Relaxed structures from a DFT study of Nb on Hf's site in free-standing monolayer 1T-HfS2

They can include metastable forms and reference structures, such as a clean host or a free molecule. Learned potentials proposed many of the starting structures, and made any amorphous part.

A slab (Hf35NbS72, charge +2, net moment 1 μB), relaxed in r2SCAN+rVV10:
108
Lattice="21.7999 0 0 -10.8999 18.8793 0 0 0 19" pbc="T T F"
S -1.818 13.637 8.049
S 1.753 1.015 8.075
S 16.371 1.048 8.071
S 20.045 1.014 8.081
S 5.429 1.05 8.062
S 9.079 1.053 8.066
S 12.724 1.053 8.07
S 0.002 4.173 8.067
S 3.621 4.179 8.067
S 7.261 4.193 8.074
S 10.902 4.195 8.077
S 14.541 4.192 8.078
S 18.178 4.179 8.069
S -1.818 7.332 8.061
S 1.818 7.333 8.061
S 5.449 7.336 8.068
S 9.084 7.342 8.075
S 12.718 7.341 8.076
S 16.352 7.334 8.069
S -3.636 10.485 8.056
S 0.001 10.485 8.053
S 3.638 10.487 8.059
S 7.271 10.492 8.066
S 10.9 10.496 8.071
S 14.529 10.491 8.063
S -5.458 13.638 8.051
S 1.821 13.638 8.053
S 5.459 13.641 8.059
S 9.091 13.655 8.064
S 12.707 13.654 8.058
S -7.286 16.796 8.058
S -3.639 16.79 8.053
S 0.002 16.788 8.057
S 3.642 16.789 8.061
S 7.287 16.795 8.066
S 10.898 16.856 8.075
Nb 0.016 0.003 9.481
Hf 7.277 0.001 9.497
Hf 10.903 0.001 9.501
Hf 14.53 0.001 9.505
Hf 18.157 -0.001 9.509
Hf 5.453 3.15 9.512
Hf 9.085 3.149 9.512
Hf 12.716 3.148 9.515
Hf 16.346 3.149 9.516
Hf -1.824 3.159 9.504
Hf 1.823 3.167 9.509
Hf -3.636 6.298 9.506
Hf -0.001 6.3 9.492
Hf 3.639 6.301 9.502
Hf 7.269 6.294 9.512
Hf 10.901 6.294 9.515
Hf 14.532 6.294 9.515
Hf -5.45 9.439 9.499
Hf -1.816 9.443 9.491
Hf 1.817 9.442 9.491
Hf 5.451 9.442 9.501
Hf 9.084 9.438 9.509
Hf 12.716 9.439 9.509
Hf -7.263 12.58 9.495
Hf -3.631 12.586 9.484
Hf 0.001 12.587 9.486
Hf 3.633 12.587 9.491
Hf 7.265 12.583 9.498
Hf 10.897 12.583 9.506
Hf -9.074 15.717 9.493
Hf -5.444 15.729 9.479
Hf -1.814 15.732 9.485
Hf 1.816 15.732 9.491
Hf 5.446 15.732 9.491
Hf 9.074 15.726 9.507
Hf -7.244 18.877 9.5
S 0.002 2.018 10.919
S 3.615 2.084 10.937
S 7.259 2.091 10.942
S 10.899 2.093 10.945
S 14.541 2.093 10.948
S 18.189 2.087 10.943
S -1.806 5.227 10.94
S 1.807 5.228 10.941
S 5.442 5.241 10.944
S 9.081 5.243 10.949
S 16.359 5.241 10.947
S -3.629 8.39 10.935
S 0 8.385 10.929
S 3.629 8.388 10.935
S 7.264 8.395 10.943
S 10.901 8.396 10.947
S 14.537 8.396 10.943
S -5.451 11.546 10.93
S -1.818 11.54 10.924
S 1.816 11.539 10.926
S 5.452 11.545 10.934
S 9.084 11.548 10.94
S 12.719 11.549 10.938
S -7.276 14.702 10.929
S -3.641 14.689 10.921
S -0.001 14.685 10.924
S 3.639 14.688 10.929
S 7.277 14.7 10.938
S 10.905 14.708 10.933
S -5.47 17.829 10.932
S -1.824 17.827 10.932
S 1.821 17.828 10.936
S 5.47 17.83 10.94
S -9.15 17.869 10.914
S 9.153 17.869 10.918
S 12.719 5.244 10.951

A slab (Hf35NbS72, charge +1), relaxed in r2SCAN+rVV10:
108
Lattice="21.7999 0 0 -10.8999 18.8793 0 0 0 19" pbc="T T F"
S 0 10.484 8.05
S -1.819 13.637 8.047
S 1.82 13.637 8.049
S 1.755 1.015 8.079
S 5.428 1.049 8.066
S 16.371 1.049 8.068
S 20.044 1.015 8.081
S 9.077 1.054 8.069
S 12.722 1.053 8.07
S 0.002 4.172 8.068
S 3.621 4.178 8.071
S 7.261 4.192 8.078
S 10.9 4.196 8.08
S 14.54 4.192 8.079
S 18.178 4.178 8.071
S -1.819 7.331 8.059
S 1.818 7.331 8.059
S 5.45 7.336 8.07
S 9.084 7.342 8.079
S 12.716 7.342 8.08
S 16.349 7.336 8.07
S -3.639 10.485 8.056
S 3.639 10.485 8.057
S 7.273 10.492 8.069
S 10.9 10.496 8.078
S 14.526 10.492 8.068
S -5.461 13.638 8.055
S 5.46 13.639 8.058
S 9.094 13.656 8.07
S 12.705 13.655 8.067
S -7.289 16.792 8.064
S -3.641 16.79 8.055
S 0 16.789 8.055
S 3.642 16.79 8.057
S 7.289 16.791 8.066
S 10.899 16.851 8.077
Hf 3.654 -0.001 9.501
Hf 7.277 0.002 9.501
Hf 10.902 0.001 9.501
Hf 14.528 0.002 9.503
Hf 18.153 0 9.503
Hf 9.084 3.149 9.516
Hf 12.715 3.149 9.516
Hf -1.819 3.156 9.51
Hf 1.817 3.16 9.515
Hf 5.452 3.151 9.514
Hf 16.347 3.15 9.514
Hf -3.636 6.296 9.502
Hf -0.001 6.299 9.489
Hf 3.636 6.297 9.5
Hf 7.269 6.294 9.515
Hf 10.9 6.293 9.518
Hf 14.531 6.294 9.516
Hf -5.448 9.437 9.501
Hf -1.816 9.441 9.488
Hf 1.816 9.441 9.488
Hf 5.449 9.438 9.502
Hf 9.084 9.437 9.515
Hf 12.715 9.437 9.515
Hf -7.261 12.576 9.499
Hf -3.63 12.585 9.484
Hf 0.001 12.585 9.481
Hf 3.631 12.585 9.486
Hf 7.262 12.577 9.499
Hf 10.898 12.581 9.515
Hf -9.068 15.713 9.508
Hf -5.441 15.73 9.481
Hf -1.814 15.731 9.484
Hf 1.814 15.731 9.486
Hf 5.441 15.731 9.485
Hf 9.067 15.718 9.515
Nb -10.892 18.862 9.471
S 0 2.018 10.916
S 3.615 2.082 10.939
S 7.258 2.09 10.944
S 10.9 2.091 10.945
S 14.542 2.091 10.945
S 18.187 2.084 10.94
S -1.807 5.23 10.938
S 1.807 5.23 10.94
S 5.44 5.241 10.945
S 16.36 5.241 10.946
S -3.628 8.389 10.933
S 0 8.385 10.925
S 3.627 8.388 10.933
S 7.262 8.394 10.945
S 14.539 8.395 10.945
S -5.45 11.546 10.931
S -1.817 11.539 10.921
S 1.816 11.539 10.922
S 5.45 11.546 10.933
S 9.08 11.548 10.944
S 12.72 11.548 10.943
S -7.273 14.702 10.936
S -3.639 14.688 10.92
S 0 14.684 10.92
S 3.639 14.688 10.923
S 7.273 14.701 10.939
S 10.902 14.708 10.94
S -5.47 17.828 10.933
S -1.823 17.826 10.931
S 1.822 17.826 10.932
S 5.469 17.829 10.935
S -9.153 17.871 10.916
S 9.153 17.871 10.916
S 9.08 5.243 10.952
S 12.72 5.243 10.953
S 10.9 8.395 10.952

A slab (Hf35NbS72, charge +1, net moment 2 μB), relaxed in r2SCAN+rVV10:
108
Lattice="21.7999 0 0 -10.8999 18.8793 0 0 0 19" pbc="T T F"
S 1.787 1.036 8.033
S 20.014 1.035 8.035
S -0.002 4.196 8.027
S 3.636 4.192 8.039
S 18.163 4.192 8.04
S 5.436 1.041 8.064
S 9.08 1.047 8.068
S 12.72 1.047 8.069
S 16.365 1.041 8.067
S 7.264 4.195 8.063
S 10.9 4.197 8.068
S 14.535 4.195 8.064
S -1.821 7.344 8.052
S 1.82 7.344 8.052
S 5.452 7.343 8.064
S 9.084 7.345 8.074
S 12.716 7.345 8.074
S 16.348 7.343 8.064
S -3.638 10.492 8.065
S 0 10.492 8.059
S 3.638 10.492 8.064
S 7.272 10.496 8.074
S 10.9 10.497 8.082
S 14.528 10.495 8.075
S -5.459 13.642 8.075
S -1.819 13.64 8.067
S 1.819 13.64 8.067
S 5.459 13.643 8.075
S 9.093 13.659 8.093
S 12.708 13.657 8.092
S -7.294 16.774 8.076
S -3.643 16.78 8.068
S 0 16.781 8.068
S 3.644 16.781 8.068
S 7.295 16.777 8.079
S 10.901 16.837 8.107
Hf 1.82 3.137 9.443
Hf 19.977 3.14 9.447
Hf 3.564 -0.001 9.496
Hf 7.241 0 9.502
Hf 10.9 0 9.504
Hf 14.558 0.001 9.503
Hf 18.236 0 9.503
Hf 5.445 3.131 9.488
Hf 9.081 3.139 9.499
Hf 12.718 3.139 9.5
Hf 16.353 3.132 9.49
Hf -3.633 6.291 9.494
Hf 0 6.288 9.479
Hf 3.633 6.29 9.493
Hf 7.264 6.287 9.506
Hf 10.9 6.289 9.509
Hf 14.535 6.288 9.507
Hf -5.45 9.439 9.505
Hf -1.815 9.44 9.494
Hf 1.816 9.44 9.493
Hf 5.45 9.439 9.504
Hf 9.084 9.439 9.515
Hf 12.716 9.439 9.515
Hf -7.266 12.587 9.512
Hf -3.635 12.591 9.502
Hf 0 12.591 9.5
Hf 3.635 12.592 9.502
Hf 7.266 12.588 9.512
Hf 10.9 12.591 9.525
Hf -5.451 15.748 9.516
Hf -1.817 15.741 9.509
Hf 1.819 15.741 9.509
Hf 5.453 15.748 9.515
Nb -10.9 18.877 9.494
Hf -9.075 15.737 9.554
Hf 9.078 15.74 9.556
S -0.001 2.038 10.89
S 3.603 2.101 10.921
S 7.255 2.099 10.937
S 10.9 2.099 10.941
S 14.545 2.1 10.939
S 18.196 2.103 10.925
S -1.807 5.22 10.912
S 1.807 5.219 10.91
S 5.44 5.236 10.931
S 9.08 5.24 10.942
S 12.72 5.24 10.942
S 16.36 5.237 10.932
S -3.628 8.383 10.933
S 0 8.381 10.925
S 3.629 8.383 10.933
S 7.262 8.388 10.944
S 10.9 8.388 10.95
S 14.538 8.388 10.944
S -5.449 11.537 10.944
S -1.816 11.534 10.935
S 1.817 11.534 10.935
S 5.45 11.538 10.944
S -3.637 14.685 10.944
S 0 14.683 10.941
S 3.637 14.685 10.944
S -5.467 17.84 10.936
S -1.821 17.833 10.939
S 1.821 17.833 10.939
S 5.466 17.839 10.939
S 9.08 11.537 10.954
S 12.72 11.537 10.954
S -7.265 14.689 10.964
S 7.265 14.689 10.964
S 10.901 14.685 10.973
S -9.117 17.845 10.962
S 9.115 17.845 10.963

A slab (Hf35NbS72, net moment 1 μB), relaxed in r2SCAN+rVV10:
108
Lattice="21.7999 0 0 -10.8999 18.8793 0 0 0 19" pbc="T T F"
S 1.786 1.028 8.038
S 5.447 1.054 8.038
S -5.452 13.631 8.049
S 12.711 13.637 8.039
S -7.268 16.781 8.028
S -3.631 16.785 8.048
S 10.903 16.818 8.037
S 16.373 1.046 8.091
S 20.03 1.023 8.109
S 9.084 1.051 8.06
S 12.725 1.05 8.072
S -0.018 4.173 8.079
S 3.618 4.185 8.065
S 7.264 4.194 8.061
S 10.903 4.194 8.071
S 14.541 4.192 8.08
S 18.182 4.178 8.093
S -1.815 7.33 8.074
S 1.809 7.333 8.065
S 5.445 7.34 8.064
S 9.084 7.342 8.064
S 12.719 7.341 8.071
S 16.353 7.335 8.073
S -3.633 10.482 8.061
S 0.002 10.483 8.063
S 3.632 10.489 8.062
S 7.266 10.493 8.064
S 10.901 10.492 8.061
S 14.532 10.488 8.061
S -1.814 13.633 8.053
S 1.822 13.635 8.062
S 5.454 13.645 8.063
S 9.084 13.652 8.064
S 0.005 16.785 8.06
S 3.645 16.787 8.072
S 7.278 16.808 8.076
Hf 3.631 0.007 9.444
Hf 12.71 15.727 9.449
Hf 7.267 0.002 9.491
Hf 10.902 0 9.5
Hf 14.537 -0.001 9.511
Hf 1.78 3.09 9.503
Hf 9.076 3.148 9.502
Hf 12.715 3.148 9.513
Hf 16.352 3.147 9.523
Hf 5.433 3.151 9.488
Hf -3.63 6.29 9.512
Hf 0.011 6.282 9.513
Hf 3.622 6.272 9.499
Hf 7.259 6.295 9.495
Hf 10.896 6.295 9.505
Hf 14.532 6.294 9.513
Hf -5.449 9.438 9.501
Hf -1.812 9.435 9.499
Hf 1.823 9.434 9.503
Hf 5.45 9.44 9.499
Hf 9.077 9.445 9.495
Hf 12.712 9.445 9.503
Hf -7.267 12.585 9.491
Hf -3.631 12.586 9.488
Hf 0.005 12.583 9.494
Hf 3.642 12.584 9.502
Hf 7.279 12.607 9.497
Hf 10.887 12.596 9.487
Hf -5.451 15.735 9.475
Hf -1.815 15.731 9.487
Hf 1.823 15.731 9.497
Hf 5.465 15.73 9.51
Hf 9.115 15.792 9.502
Nb -10.893 18.871 9.498
Hf 7.274 18.876 9.55
Hf -1.807 3.143 9.555
S 3.624 2.069 10.922
S 7.256 2.093 10.927
S 10.895 2.095 10.94
S 1.817 5.226 10.935
S 5.447 5.235 10.934
S 9.077 5.244 10.937
S 12.714 5.246 10.946
S -3.632 8.393 10.941
S 0.001 8.387 10.94
S 3.634 8.386 10.933
S 7.268 8.391 10.935
S 10.897 8.396 10.937
S 14.533 8.397 10.94
S -5.453 11.547 10.929
S -1.818 11.54 10.929
S 1.817 11.537 10.934
S 5.455 11.54 10.933
S 9.09 11.545 10.934
S 12.715 11.549 10.927
S -7.282 14.705 10.909
S -3.641 14.688 10.919
S -0.002 14.685 10.928
S 3.637 14.686 10.937
S 7.283 14.694 10.933
S 10.92 14.705 10.922
S -5.476 17.834 10.907
S -1.825 17.829 10.928
S 1.816 17.828 10.939
S -9.132 17.861 10.894
S -0.001 2.061 10.963
S 14.532 2.096 10.952
S 18.168 2.096 10.972
S -1.811 5.244 10.962
S 16.351 5.247 10.952
S 5.454 17.826 10.959
S 9.113 17.85 10.961

A slab (Hf35NbS72, net moment 3 μB), relaxed in r2SCAN+rVV10:
108
Lattice="21.7999 0 0 -10.8999 18.8793 0 0 0 19" pbc="T T F"
S 1.814 1.045 8.015
S 19.995 1.05 8.048
S 10.908 16.789 8.045
S 5.443 1.044 8.057
S 9.082 1.047 8.065
S 12.721 1.047 8.068
S 16.363 1.044 8.072
S -0.005 4.186 8.055
S 3.625 4.191 8.057
S 7.264 4.194 8.059
S 10.9 4.195 8.066
S 14.536 4.194 8.065
S 18.17 4.192 8.064
S -1.814 7.339 8.063
S 1.812 7.339 8.061
S 5.448 7.342 8.065
S 9.083 7.342 8.066
S 12.717 7.342 8.068
S 16.35 7.341 8.066
S -3.633 10.489 8.063
S 0.002 10.488 8.065
S 3.634 10.491 8.064
S 7.267 10.493 8.069
S 10.9 10.491 8.065
S 14.533 10.489 8.066
S -5.451 13.639 8.064
S -1.816 13.636 8.065
S 1.821 13.637 8.068
S 5.455 13.645 8.069
S 9.086 13.649 8.072
S 12.716 13.639 8.065
S -7.277 16.781 8.056
S -3.638 16.779 8.061
S 0.003 16.78 8.064
S 3.645 16.78 8.069
S 7.285 16.792 8.071
Nb -0.001 0 9.498
Hf 3.558 0.002 9.485
Hf 7.236 0 9.498
Hf 10.9 0 9.501
Hf 14.564 0 9.504
Hf -1.794 3.108 9.5
Hf 1.779 3.078 9.485
Hf 5.428 3.134 9.481
Hf 9.075 3.139 9.497
Hf 12.721 3.139 9.499
Hf 16.365 3.134 9.493
Hf -3.624 6.277 9.5
Hf 0.004 6.274 9.508
Hf 3.617 6.265 9.498
Hf 7.255 6.29 9.496
Hf 10.897 6.292 9.503
Hf 14.538 6.289 9.502
Hf -5.45 9.439 9.501
Hf -1.816 9.433 9.5
Hf 1.822 9.432 9.503
Hf 5.45 9.44 9.502
Hf 9.079 9.447 9.499
Hf 12.716 9.446 9.503
Hf -7.276 12.602 9.501
Hf -3.638 12.59 9.501
Hf 0.003 12.587 9.5
Hf 3.645 12.589 9.506
Hf 7.283 12.615 9.505
Hf 10.896 12.606 9.494
Hf -5.465 15.745 9.508
Hf -1.821 15.74 9.504
Hf 1.825 15.74 9.506
Hf 5.472 15.745 9.522
Hf -9.106 15.771 9.501
Hf 9.121 15.802 9.515
Hf 7.342 18.877 9.516
S 3.615 2.087 10.93
S 7.255 2.099 10.933
S 10.898 2.099 10.938
S 14.538 2.1 10.941
S 18.178 2.098 10.944
S -1.815 5.239 10.937
S 1.814 5.229 10.929
S 5.446 5.234 10.933
S 9.079 5.242 10.935
S 12.717 5.243 10.938
S 16.352 5.24 10.938
S -3.632 8.389 10.936
S 0 8.387 10.937
S 3.633 8.386 10.934
S 7.266 8.388 10.939
S 10.898 8.391 10.938
S 14.533 8.39 10.939
S -5.45 11.538 10.936
S -1.817 11.537 10.935
S 1.818 11.537 10.937
S 5.453 11.537 10.938
S 9.088 11.54 10.942
S 12.714 11.541 10.939
S -7.27 14.687 10.937
S -3.636 14.685 10.937
S 0 14.685 10.937
S 3.637 14.686 10.944
S 7.275 14.689 10.945
S 10.905 14.694 10.945
S -5.463 17.835 10.93
S -1.821 17.832 10.934
S 1.818 17.832 10.938
S 5.457 17.835 10.945
S -0.008 2.088 10.954
S -9.097 17.83 10.951
S 9.087 17.834 10.985

A slab (Hf35NbS72, charge +1), relaxed in HSE06:
108
Lattice="21.8967 0 0 -10.9484 18.9631 0 0 0 19" pbc="T T F"
S 1.756 1.016 8.079
S 16.45 1.05 8.073
S 20.138 1.016 8.082
S 5.446 1.051 8.07
S 9.116 1.057 8.07
S 12.78 1.057 8.072
S 0.002 4.188 8.077
S 3.63 4.192 8.077
S 7.291 4.21 8.079
S 10.948 4.214 8.081
S 14.605 4.21 8.08
S 18.265 4.192 8.076
S -1.825 7.363 8.063
S 1.825 7.363 8.063
S 5.473 7.368 8.072
S 9.123 7.376 8.081
S 12.773 7.376 8.082
S 16.423 7.368 8.073
S -3.655 10.532 8.062
S 0 10.531 8.055
S 3.655 10.532 8.061
S 7.305 10.54 8.072
S 10.948 10.545 8.082
S 14.591 10.54 8.072
S -5.486 13.7 8.062
S -1.828 13.698 8.054
S 1.828 13.699 8.054
S 5.485 13.701 8.063
S 9.135 13.724 8.078
S 12.761 13.722 8.075
S -7.323 16.867 8.074
S -3.659 16.864 8.06
S 0 16.863 8.06
S 3.659 16.864 8.062
S 7.323 16.867 8.076
S 10.947 16.932 8.078
Nb -10.937 18.941 9.432
Hf 7.307 0.003 9.498
Hf 10.95 0.002 9.501
Hf 14.594 0.003 9.501
Hf -1.821 3.167 9.52
Hf 1.819 3.174 9.526
Hf 5.473 3.165 9.511
Hf 9.124 3.163 9.512
Hf 12.773 3.163 9.513
Hf 16.422 3.163 9.511
Hf -3.652 6.321 9.5
Hf -0.002 6.327 9.491
Hf 3.652 6.324 9.498
Hf 7.3 6.321 9.512
Hf 10.948 6.321 9.515
Hf 14.596 6.321 9.513
Hf -5.473 9.479 9.502
Hf -1.824 9.483 9.489
Hf 1.824 9.483 9.488
Hf 5.473 9.48 9.502
Hf 9.125 9.479 9.514
Hf 12.771 9.48 9.514
Hf -7.295 12.632 9.499
Hf -3.646 12.641 9.487
Hf 0.001 12.642 9.482
Hf 3.647 12.642 9.487
Hf 7.295 12.634 9.498
Hf 10.946 12.639 9.516
Hf -9.106 15.785 9.52
Hf -5.466 15.8 9.485
Hf -1.822 15.801 9.487
Hf 1.823 15.802 9.488
Hf 5.465 15.802 9.489
Hf 9.103 15.791 9.526
Hf -7.28 18.96 9.51
Hf 7.289 18.961 9.513
S 0 2.004 10.904
S 3.63 2.091 10.938
S 7.289 2.1 10.937
S 10.948 2.102 10.939
S 14.607 2.101 10.939
S 18.268 2.093 10.94
S -1.814 5.252 10.938
S 1.814 5.254 10.94
S 5.463 5.263 10.939
S 9.12 5.266 10.945
S 12.776 5.266 10.945
S 16.432 5.263 10.939
S -3.644 8.425 10.929
S 0 8.423 10.923
S 3.644 8.424 10.928
S 7.294 8.431 10.94
S 10.948 8.432 10.946
S 14.603 8.431 10.94
S -5.475 11.598 10.929
S -1.824 11.59 10.919
S 1.824 11.589 10.919
S 5.475 11.597 10.929
S 9.12 11.6 10.941
S 12.776 11.6 10.94
S -0.001 14.749 10.918
S -7.305 14.769 10.938
S -3.655 14.754 10.92
S 3.655 14.753 10.922
S 7.305 14.767 10.941
S 10.95 14.776 10.941
S -5.496 17.909 10.933
S -1.833 17.907 10.927
S 1.83 17.907 10.928
S 5.494 17.909 10.936
S -9.214 17.963 10.904
S 9.214 17.962 10.904

A slab (Hf35NbS72, net moment 1 μB), relaxed in HSE06:
108
Lattice="21.8967 0 0 -10.9484 18.9631 0 0 0 19" pbc="T T F"
S 1.79 1.034 8.044
S 5.47 1.058 8.043
S 12.767 13.698 8.043
S -7.301 16.857 8.033
S 10.948 16.895 8.044
S 16.448 1.048 8.095
S 20.127 1.022 8.115
S 9.124 1.055 8.066
S 12.782 1.054 8.077
S -0.018 4.193 8.082
S 3.634 4.205 8.069
S 7.297 4.212 8.066
S 10.951 4.212 8.076
S 14.605 4.21 8.084
S 18.265 4.194 8.096
S -1.823 7.363 8.077
S 1.817 7.367 8.069
S 5.47 7.372 8.069
S 9.125 7.374 8.069
S 12.776 7.373 8.076
S 16.426 7.367 8.077
S -3.65 10.53 8.065
S 0.001 10.531 8.067
S 3.648 10.536 8.067
S 7.299 10.539 8.069
S 10.949 10.538 8.065
S 14.597 10.535 8.066
S -5.477 13.693 8.054
S -1.823 13.695 8.059
S 1.829 13.696 8.067
S 5.477 13.706 8.069
S 9.124 13.713 8.069
S -3.649 16.859 8.054
S 0.004 16.859 8.065
S 3.66 16.861 8.077
S 7.308 16.882 8.081
Hf 3.643 0.009 9.444
Hf 12.763 15.802 9.447
Hf 7.297 0.001 9.491
Hf 10.949 0 9.501
Hf 14.602 -0.001 9.511
Hf 1.79 3.104 9.501
Hf 5.459 3.165 9.489
Hf 9.118 3.162 9.503
Hf 12.773 3.161 9.513
Hf 16.427 3.158 9.521
Hf -3.646 6.317 9.511
Hf 0.01 6.311 9.514
Hf 3.638 6.301 9.498
Hf 7.292 6.323 9.496
Hf 10.946 6.323 9.506
Hf 14.597 6.321 9.512
Hf -5.474 9.48 9.501
Hf -1.821 9.477 9.499
Hf 1.83 9.477 9.504
Hf 5.474 9.482 9.5
Hf 9.118 9.486 9.496
Hf 12.769 9.486 9.503
Hf -7.301 12.643 9.491
Hf -3.649 12.642 9.489
Hf 0.003 12.64 9.495
Hf 3.657 12.64 9.503
Hf 7.31 12.662 9.498
Hf 10.936 12.652 9.488
Hf -5.478 15.805 9.479
Hf -1.824 15.802 9.49
Hf 1.831 15.802 9.498
Hf 5.488 15.799 9.513
Hf 9.156 15.861 9.501
Nb -10.944 18.959 9.499
Hf -1.812 3.156 9.554
Hf 7.308 18.955 9.553
S 3.64 2.08 10.918
S 7.288 2.102 10.924
S 10.944 2.104 10.937
S 14.598 2.104 10.947
S 1.826 5.25 10.931
S 5.47 5.258 10.931
S 9.119 5.267 10.934
S 12.771 5.269 10.943
S 16.425 5.269 10.947
S -3.648 8.429 10.936
S 0 8.425 10.936
S 3.65 8.423 10.93
S 7.3 8.427 10.933
S 10.946 8.433 10.934
S 14.598 8.433 10.937
S -5.478 11.597 10.926
S -1.827 11.591 10.926
S 1.824 11.589 10.931
S 5.478 11.591 10.93
S 9.13 11.596 10.931
S 12.771 11.6 10.924
S -7.317 14.77 10.906
S -3.658 14.754 10.918
S -0.003 14.75 10.926
S 3.652 14.75 10.935
S 7.314 14.757 10.93
S 10.967 14.77 10.918
S -9.179 17.943 10.887
S -5.501 17.915 10.905
S -1.834 17.909 10.926
S 1.824 17.908 10.936
S 0.002 2.067 10.956
S 18.25 2.105 10.967
S -1.818 5.266 10.958
S 5.479 17.905 10.957
S 9.158 17.928 10.955

A slab (Hf35NbS72, charge -1, net moment 2 μB), relaxed in r2SCAN+rVV10:
108
Lattice="21.7999 0 0 -10.8999 18.8793 0 0 0 19" pbc="T T F"
S 1.812 1.045 8.024
S 19.992 1.048 8.047
S 10.905 16.79 8.041
S 5.443 1.045 8.058
S 9.082 1.047 8.064
S 12.72 1.047 8.067
S 16.36 1.045 8.07
S -0.004 4.183 8.06
S 3.625 4.191 8.06
S 7.264 4.194 8.059
S 10.9 4.195 8.066
S 14.535 4.194 8.065
S 18.172 4.191 8.066
S -1.813 7.338 8.065
S 1.811 7.338 8.063
S 5.447 7.342 8.065
S 9.083 7.343 8.065
S 12.717 7.342 8.067
S 16.351 7.341 8.067
S -3.632 10.488 8.063
S 0.001 10.487 8.066
S 3.633 10.491 8.065
S 7.266 10.493 8.067
S 10.9 10.491 8.063
S 14.533 10.49 8.066
S -5.451 13.64 8.063
S -1.817 13.636 8.065
S 1.821 13.637 8.068
S 5.453 13.644 8.069
S 9.085 13.647 8.069
S 12.716 13.641 8.063
S -7.277 16.784 8.057
S -3.638 16.779 8.062
S 0.002 16.78 8.064
S 3.643 16.78 8.068
S 7.281 16.791 8.068
Nb 0 0 9.5
Hf 3.564 0.001 9.489
Hf 7.239 0 9.498
Hf 10.9 0 9.5
Hf 14.561 0 9.504
Hf 18.235 0 9.511
Hf -1.79 3.1 9.503
Hf 1.779 3.081 9.492
Hf 5.429 3.135 9.482
Hf 9.075 3.14 9.496
Hf 12.721 3.14 9.5
Hf 16.365 3.136 9.492
Hf -3.622 6.274 9.501
Hf 0.003 6.272 9.512
Hf 3.619 6.267 9.498
Hf 7.256 6.29 9.496
Hf 10.898 6.293 9.501
Hf 14.539 6.291 9.501
Hf -5.45 9.44 9.5
Hf -1.817 9.432 9.502
Hf 1.82 9.431 9.504
Hf 5.45 9.44 9.501
Hf 9.08 9.448 9.498
Hf 12.717 9.448 9.5
Hf -7.277 12.605 9.5
Hf -3.64 12.59 9.501
Hf 0.002 12.586 9.501
Hf 3.644 12.589 9.506
Hf 7.282 12.613 9.503
Hf 10.897 12.607 9.49
Hf -5.466 15.745 9.508
Hf -1.822 15.739 9.502
Hf 1.824 15.739 9.505
Hf 5.47 15.744 9.519
Hf -9.111 15.778 9.498
Hf 9.119 15.799 9.509
S 3.619 2.088 10.932
S 7.257 2.099 10.933
S 10.898 2.099 10.937
S 14.538 2.1 10.94
S 18.177 2.095 10.943
S -1.816 5.239 10.938
S 1.816 5.232 10.932
S 5.447 5.235 10.933
S 9.079 5.243 10.934
S 12.717 5.243 10.937
S 16.351 5.239 10.938
S -3.633 8.39 10.936
S 0 8.388 10.939
S 3.634 8.386 10.934
S 7.267 8.389 10.937
S 10.899 8.393 10.936
S 14.533 8.391 10.938
S -5.451 11.539 10.935
S -1.817 11.537 10.935
S 1.817 11.537 10.937
S 5.453 11.538 10.937
S 9.089 11.541 10.939
S 12.713 11.542 10.937
S -7.272 14.689 10.935
S -3.635 14.685 10.937
S 0 14.685 10.936
S 3.636 14.686 10.942
S 7.276 14.689 10.941
S 10.904 14.696 10.941
S -5.461 17.835 10.93
S -1.82 17.832 10.933
S 1.818 17.833 10.937
S 5.457 17.835 10.943
S -0.005 2.09 10.96
S -9.092 17.832 10.953
S 9.088 17.835 10.976
